Relaxed structures from a DFT study of TiCl4 adsorbed on amorphous Ta2O5 with 4.7 OH per nm²

They can include metastable forms and reference structures, such as a clean host or a free molecule. Learned potentials proposed many of the starting structures, and made any amorphous part.

A slab (Cl4H12O66Ta24Ti), relaxed in r2SCAN+rVV10 with the first 49 atoms held:
107
Lattice="11.1278 0 0 -0.443 11.4116 0 0 0 33" pbc="T T F"
H 3.724 9.519 5
H 2.882 7.387 5.176
O 2.842 9.295 5.318
O 2.924 6.495 5.567
H 0.595 9.244 5.573
H 1.855 0.684 6.546
O 0.745 9.534 6.479
H 6.773 5.905 6.679
O 9.882 7.999 6.74
O 7.698 6.181 6.752
O 4.599 10.291 6.785
O 2.536 0.328 7.125
O 4.84 5.154 7.054
Ta 2.679 9.712 7.248
Ta 3.183 6.081 7.387
O 7.596 0.341 7.471
O 9.711 10.951 7.577
H 5.228 4.593 7.747
O 1.61 5.16 7.701
O 10.525 2.332 7.774
O 10.202 5.142 7.752
Ta 9.133 6.652 7.841
O 3.209 7.957 7.753
Ta 5.841 0.005 8.033
O 1.934 2.64 7.963
Ta 10.502 9.309 8.037
O 4.866 1.625 8.154
Ta 9.224 1.087 8.33
Ta 0.371 3.85 8.551
O 7.918 2.576 8.663
O 1.227 9.525 8.707
Ta 3.028 1.444 8.814
O 8.508 8.423 8.819
O 3.427 10.754 8.916
O -0.254 7.551 9.128
O 3.652 5.793 9.381
O 8.093 5.995 9.474
O 5.946 4.169 9.618
O 5.814 10.594 9.649
Ta 7.89 4.029 9.814
O 9.86 3.814 9.904
O 9.649 0.663 10.041
O 5.704 8.032 9.97
O 10.435 9.963 10.014
O 1.763 1.004 10.234
O 3.557 2.826 10.165
O 1.224 3.877 10.188
Ta 7.494 7.897 10.373
O 2.809 8.551 10.393
Ta 4.337 4.6 10.539
Ta 0.802 8.479 10.548
Ta 4.375 9.521 10.562
Ta 0.209 0.013 11.241
O 1.3 6.819 11.549
O 7.675 9.397 11.478
O 3.816 11.185 11.51
O -0.056 2.029 11.597
O 7.965 3.578 11.587
Ta 1.935 2.705 11.729
O 1.018 10.004 11.695
O 5.413 5.481 11.845
O 10.285 8.061 11.763
O 2.949 4.639 12.016
O 7.744 6.816 12.007
Ta 9.981 3.575 12.055
O 10.017 5.42 12.053
O 4.854 8.932 12.274
O 3.568 2.294 12.666
O 9.704 11.006 12.662
O 1.652 0.859 12.76
O 0.814 3.919 12.861
Ta 1.743 5.811 13.017
Ta 3.527 0.371 13.08
Ta 9.59 7.029 13.114
O 7.351 0.244 13.166
Ta 8.112 10.199 13.186
Ta 6.557 5.803 13.305
O 3.041 7.115 13.582
O 9.27 3.111 13.711
O 3.035 10.023 13.92
O 8.683 8.509 13.964
O 0.085 6.552 14.085
Ta 4.207 8.529 14.065
O 6.404 4.133 14.198
O 8.366 5.674 14.175
O 5.644 7.032 14.246
O 4.938 0.802 14.362
O 6.111 9.612 14.391
Ta 6.668 0.421 15.006
Ta 8.067 3.807 15.111
O 1.903 5.315 15.071
H 6.457 9.106 15.141
O 8.196 10.943 15.138
O 7.422 2.061 15.548
H 2.702 5.061 15.544
H 8.518 10.426 15.884
O 4.339 8.67 16.01
Cl 10.466 4.044 16.092
Ti 0.469 6.283 16.117
Cl 1.278 8.405 16.092
H 3.508 8.539 16.492
O 5.744 11.036 16.643
H 5.25 10.198 16.727
O 7.654 4.611 16.755
Cl 9.598 7.089 16.857
H 8.187 5.223 17.279
Cl 1.531 5.702 17.976

A slab (Cl4H12O66Ta24Ti), relaxed in r2SCAN+rVV10 with the first 49 atoms held:
107
Lattice="11.1278 0 0 -0.443 11.4116 0 0 0 33" pbc="T T F"
H 3.724 9.519 5
H 2.882 7.387 5.176
O 2.842 9.295 5.318
O 2.924 6.495 5.567
H 0.595 9.244 5.573
H 1.855 0.684 6.546
O 0.745 9.534 6.479
H 6.773 5.905 6.679
O 9.882 7.999 6.74
O 7.698 6.181 6.752
O 4.599 10.291 6.785
O 2.536 0.328 7.125
O 4.84 5.154 7.054
Ta 2.679 9.712 7.248
Ta 3.183 6.081 7.387
O 7.596 0.341 7.471
O 9.711 10.951 7.577
H 5.228 4.593 7.747
O 1.61 5.16 7.701
O 10.525 2.332 7.774
O 10.202 5.142 7.752
Ta 9.133 6.652 7.841
O 3.209 7.957 7.753
Ta 5.841 0.005 8.033
O 1.934 2.64 7.963
Ta 10.502 9.309 8.037
O 4.866 1.625 8.154
Ta 9.224 1.087 8.33
Ta 0.371 3.85 8.551
O 7.918 2.576 8.663
O 1.227 9.525 8.707
Ta 3.028 1.444 8.814
O 8.508 8.423 8.819
O 3.427 10.754 8.916
O -0.254 7.551 9.128
O 3.652 5.793 9.381
O 8.093 5.995 9.474
O 5.946 4.169 9.618
O 5.814 10.594 9.649
Ta 7.89 4.029 9.814
O 9.86 3.814 9.904
O 9.649 0.663 10.041
O 5.704 8.032 9.97
O 10.435 9.963 10.014
O 1.763 1.004 10.234
O 3.557 2.826 10.165
O 1.224 3.877 10.188
Ta 7.494 7.897 10.373
O 2.809 8.551 10.393
Ta 4.333 4.609 10.548
Ta 0.817 8.464 10.541
Ta 4.36 9.542 10.647
Ta 0.24 0.012 11.211
O -0.065 2.035 11.545
O 1.336 6.772 11.472
O 7.746 9.39 11.478
O 8.003 3.524 11.591
O 3.753 11.193 11.613
Ta 1.94 2.701 11.697
O 1.018 9.993 11.692
O 10.318 8.076 11.774
O 2.92 4.62 11.933
O 9.979 5.442 11.946
O 5.391 5.463 11.908
Ta 10.031 3.599 11.98
O 7.722 6.827 12.008
O 4.754 8.915 12.355
O 1.639 0.876 12.68
O 3.532 2.363 12.749
O 9.773 11.083 12.707
O 0.781 3.922 12.805
Ta 1.732 5.826 12.996
Ta 9.67 6.986 13.107
Ta 3.478 0.426 13.202
Ta 8.261 10.147 13.175
O 6.856 11.371 13.215
Ta 6.517 5.914 13.34
O 2.961 7.071 13.664
O 9.421 3.201 13.769
O 0.161 6.495 13.962
O 8.715 8.46 13.983
O 2.962 10.083 14.037
H 3.149 3.744 14.109
O 8.374 5.688 14.141
Ta 4.063 8.546 14.227
O 5.021 0.825 14.342
O 5.652 7.184 14.266
O 6.345 4.301 14.364
O 2.657 4.429 14.614
O 5.641 9.687 14.935
Ta 8.104 3.802 14.957
Ta 6.664 0.37 15.06
O 8.128 10.781 15.173
O 7.484 2.047 15.322
Cl 2.34 1.535 15.54
H 6.114 9.15 15.582
H 8.523 10.329 15.924
O 3.698 8.202 16.053
Ti 2.247 3.79 16.352
H 3.208 7.47 16.459
O 8.652 4.334 16.651
O 6.302 0.062 16.899
Cl 1.674 5.932 16.884
H 9.498 4.147 17.095
Cl 0.329 3.097 17.383
H 5.303 10.841 17.358
Cl 4.082 3.629 17.525
